Relaxed crystal structures

KCl (Pm-3m), relaxed in r2SCAN+rVV10:
{"group": "Pm-3m", "cell": {"a": 3.732}, "sites": [["K", "1a", 0, 0, 0], ["Cl", "1b", 0.5, 0.5, 0.5]]}

KI (Pm-3m), relaxed in r2SCAN+rVV10:
{"group": "Pm-3m", "cell": {"a": 4.238}, "sites": [["K", "1a", 0, 0, 0], ["I", "1b", 0.5, 0.5, 0.5]]}

CsKI2 (Fm-3m), relaxed in r2SCAN+rVV10:
{"group": "Fm-3m", "cell": {"a": 8.824}, "sites": [["K", "4a", 0, 0, 0], ["Cs", "4b", 0.5, 0.5, 0.5], ["I", "8c", 0.25, 0.25, 0.25]]}

RbKI2 (Fm-3m), relaxed in r2SCAN+rVV10:
{"group": "Fm-3m", "cell": {"a": 8.615}, "sites": [["K", "4a", 0, 0, 0], ["Rb", "4b", 0.5, 0.5, 0.5], ["I", "8c", 0.25, 0.25, 0.25]]}

KBr (Pm-3m), relaxed in r2SCAN+rVV10:
{"group": "Pm-3m", "cell": {"a": 3.932}, "sites": [["K", "1a", 0, 0, 0], ["Br", "1b", 0.5, 0.5, 0.5]]}

RbKBr2 (Fm-3m), relaxed in r2SCAN+rVV10:
{"group": "Fm-3m", "cell": {"a": 8.02}, "sites": [["K", "4a", 0, 0, 0], ["Rb", "4b", 0.5, 0.5, 0.5], ["Br", "8c", 0.25, 0.25, 0.25]]}

CsKBr2 (Fm-3m), relaxed in r2SCAN+rVV10:
{"group": "Fm-3m", "cell": {"a": 8.256}, "sites": [["K", "4a", 0, 0, 0], ["Cs", "4b", 0.5, 0.5, 0.5], ["Br", "8c", 0.25, 0.25, 0.25]]}
